Relaxed structures: Cmcm SnSe(010) on P63/mmc InGaO3(11-20)

4 cells of SnSe(010) on 1 of InGaO3(11-20), with [101] along [1-100]; the film is strained by +0.3% and −4.1% in the plane and +1.1% along its normal. The learned potential PET-MAD placed the film on the substrate, for up to three pairs of terminations. DFT then relaxed up to 6 Å on each side of the interface, with the rest of the substrate held and the rest of the film rigid, and the same atoms of each slab alone.

The interface (22 Ga, 22 In, 66 O, 32 Se and 32 Sn atoms), relaxed in r2SCAN+rVV10:
174
Lattice="5.753 0 0 0 12.0271 0 0 0 53.76" pbc="T T F"
O 4.141 1.071 6.922
O 3.847 4.84 6.873
O 1.613 7.084 6.922
O 1.907 10.853 6.877
O 0.245 3.335 6.98
O 5.511 9.346 6.979
In 0.028 5.654 7.078
In 5.726 11.667 7.078
Ga 4.187 2.96 7.154
Ga 1.568 8.974 7.154
In 2.872 0.064 8.498
O 0.965 1.006 8.518
In 2.881 6.08 8.496
O 4.788 7.021 8.517
O 2.98 2.9 8.623
Ga 1.085 2.981 8.609
O 2.774 8.911 8.622
Ga 4.669 8.995 8.608
O 1.109 4.961 8.783
O 4.646 10.973 8.782
O 0.05 2.939 10.243
O 3.876 4.973 10.238
O 5.703 8.95 10.243
O 1.877 10.986 10.238
In 5.741 0.053 10.289
O 3.823 1.057 10.293
Ga 3.882 3.018 10.304
In 0.012 6.068 10.288
O 1.93 7.071 10.293
Ga 1.872 9.032 10.304
In 2.877 0 11.926
O 0.959 1.052 11.926
Ga 0.959 3.007 11.926
O 2.877 3.007 11.926
O 0.959 4.962 11.926
In 2.877 6.014 11.926
O 4.794 7.065 11.926
O 2.877 9.02 11.926
Ga 4.794 9.02 11.926
O 4.794 10.976 11.926
In 0 0 13.586
O 3.835 1.052 13.586
O 0 3.007 13.586
Ga 3.835 3.007 13.586
O 3.835 4.962 13.586
In 0 6.014 13.586
O 1.918 7.065 13.586
O 0 9.02 13.586
Ga 1.918 9.02 13.586
O 1.918 10.976 13.586
In 2.877 0 15.247
O 0.959 1.052 15.247
Ga 0.959 3.007 15.247
O 2.877 3.007 15.247
O 0.959 4.962 15.247
In 2.877 6.014 15.247
O 4.794 7.065 15.247
O 2.877 9.02 15.247
Ga 4.794 9.02 15.247
O 4.794 10.976 15.247
In 0 0 16.908
O 3.835 1.052 16.908
O 0 3.007 16.908
Ga 3.835 3.007 16.908
O 3.835 4.962 16.908
In 0 6.014 16.908
O 1.918 7.065 16.908
O 0 9.02 16.908
Ga 1.918 9.02 16.908
O 1.918 10.976 16.908
In 2.877 0 18.569
O 0.959 1.052 18.569
Ga 0.959 3.007 18.569
O 2.877 3.007 18.569
O 0.959 4.962 18.569
In 2.877 6.014 18.569
O 4.794 7.065 18.569
O 2.877 9.02 18.569
Ga 4.794 9.02 18.569
O 4.794 10.976 18.569
Ga 3.844 2.987 20.221
O 0.009 3.053 20.225
O 3.831 4.945 20.192
In 5.744 5.985 20.215
Ga 1.91 8.999 20.218
O 5.744 9.068 20.227
O 1.924 10.958 20.192
In 0.01 11.998 20.216
O 3.852 1.041 20.255
O 1.902 7.053 20.253
O 1.057 1.061 21.767
O 4.701 7.074 21.768
Ga 0.972 3.036 21.878
O 2.882 3.129 21.883
In 2.877 5.901 21.893
Ga 4.784 9.049 21.883
O 2.874 9.134 21.876
In 2.88 11.914 21.89
O 0.891 5.002 21.987
O 4.866 11.017 21.992
In 0.023 0.343 23.477
O 3.688 1.054 23.525
O 5.75 2.74 23.451
Ga 3.89 3.032 23.511
In 5.737 6.352 23.476
O 2.058 7.061 23.524
O 0 8.749 23.461
Ga 1.863 9.038 23.502
O 3.928 4.994 23.588
O 1.84 10.993 23.579
Sn 2.761 5.907 25.421
Sn 3.013 11.918 25.393
Sn 0.46 3.336 25.86
Sn 5.33 9.377 25.893
Se 3.424 2.897 26.003
Se 2.397 8.893 25.98
Se 0.489 0.59 26.056
Se 5.308 6.606 26.084
Se 2.994 0.295 28.748
Se 0.321 3.294 28.697
Se 5.5 9.337 28.73
Se 2.739 6.316 28.783
Sn 2.59 8.988 28.93
Sn 3.07 2.957 28.988
Sn 0.08 5.985 29.028
Sn 5.589 12.008 29.219
Sn 1.563 1.856 31.927
Sn 4.44 4.863 31.927
Sn 1.563 7.87 31.927
Sn 4.44 10.877 31.927
Se 4.535 2.053 32.273
Se 1.658 5.06 32.273
Se 4.535 8.067 32.273
Se 1.658 11.073 32.273
Se 1.66 2.054 34.664
Se 4.536 5.061 34.664
Se 1.66 8.067 34.664
Se 4.536 11.074 34.664
Sn 4.444 1.852 35.009
Sn 1.567 4.858 35.009
Sn 4.444 7.865 35.009
Sn 1.567 10.872 35.009
Sn 3.002 0.353 37.861
Sn 0.125 3.36 37.861
Sn 3.002 6.367 37.861
Sn 0.125 9.373 37.861
Se 0.22 0.55 38.207
Se 3.096 3.557 38.207
Se 0.22 6.563 38.207
Se 3.096 9.57 38.207
Se 3.098 0.55 40.598
Se 0.221 3.557 40.598
Se 3.098 6.564 40.598
Se 0.221 9.571 40.598
Sn 0.129 0.348 40.942
Sn 3.006 3.355 40.942
Sn 0.129 6.362 40.942
Sn 3.006 9.368 40.942
Sn 1.566 1.851 43.815
Sn 4.443 4.857 43.815
Sn 1.566 7.864 43.815
Sn 4.443 10.871 43.815
Se 4.544 2.078 44.177
Se 1.668 5.085 44.177
Se 4.544 8.092 44.177
Se 1.668 11.099 44.177
Se 1.683 2.081 46.54
Se 4.559 5.088 46.54
Se 1.683 8.095 46.54
Se 4.559 11.102 46.54
Sn 4.512 1.869 46.898
Sn 1.635 4.876 46.898
Sn 4.512 7.883 46.898
Sn 1.635 10.89 46.898

The strained slab of Cmcm SnSe(010) alone (32 Se and 32 Sn atoms), relaxed in r2SCAN+rVV10:
64
Lattice="5.753 0 0 0 12.0271 0 0 0 34.56" pbc="T T F"
Sn 3.336 0.494 6.827
Sn 0.46 3.5 6.828
Sn 3.335 6.508 6.826
Sn 0.458 9.514 6.827
Se 0.484 0.715 7.215
Se 3.361 3.723 7.215
Se 0.486 6.729 7.213
Se 3.361 9.736 7.214
Se 3.352 0.709 9.539
Se 0.477 3.716 9.54
Se 3.354 6.722 9.537
Se 0.477 9.729 9.539
Sn 0.415 0.471 9.93
Sn 3.292 3.478 9.929
Sn 0.416 6.485 9.927
Sn 3.292 9.491 9.928
Sn 1.779 1.976 12.776
Sn 4.656 4.982 12.776
Sn 1.779 7.989 12.776
Sn 4.656 10.996 12.776
Se 4.751 2.172 13.122
Se 1.874 5.179 13.122
Se 4.751 8.186 13.122
Se 1.874 11.193 13.122
Se 1.875 2.173 15.513
Se 4.752 5.18 15.513
Se 1.875 8.187 15.513
Se 4.752 11.193 15.513
Sn 4.66 1.971 15.858
Sn 1.783 4.978 15.858
Sn 4.66 7.984 15.858
Sn 1.783 10.991 15.858
Sn 3.217 0.472 18.71
Sn 0.341 3.479 18.71
Sn 3.217 6.486 18.71
Sn 0.341 9.492 18.71
Se 0.436 0.669 19.056
Se 3.312 3.676 19.056
Se 0.436 6.683 19.056
Se 3.312 9.689 19.056
Se 3.314 0.67 21.447
Se 0.437 3.676 21.447
Se 3.314 6.683 21.447
Se 0.437 9.69 21.447
Sn 0.345 0.467 21.792
Sn 3.222 3.474 21.792
Sn 0.345 6.481 21.792
Sn 3.222 9.488 21.792
Sn 1.782 1.97 24.665
Sn 4.659 4.976 24.665
Sn 1.782 7.983 24.665
Sn 4.659 10.99 24.665
Se 4.76 2.197 25.026
Se 1.884 5.204 25.026
Se 4.76 8.211 25.026
Se 1.884 11.218 25.026
Se 1.899 2.2 27.389
Se 4.775 5.207 27.389
Se 1.899 8.214 27.389
Se 4.775 11.221 27.389
Sn 4.728 1.989 27.747
Sn 1.851 4.995 27.747
Sn 4.728 8.002 27.747
Sn 1.851 11.009 27.747
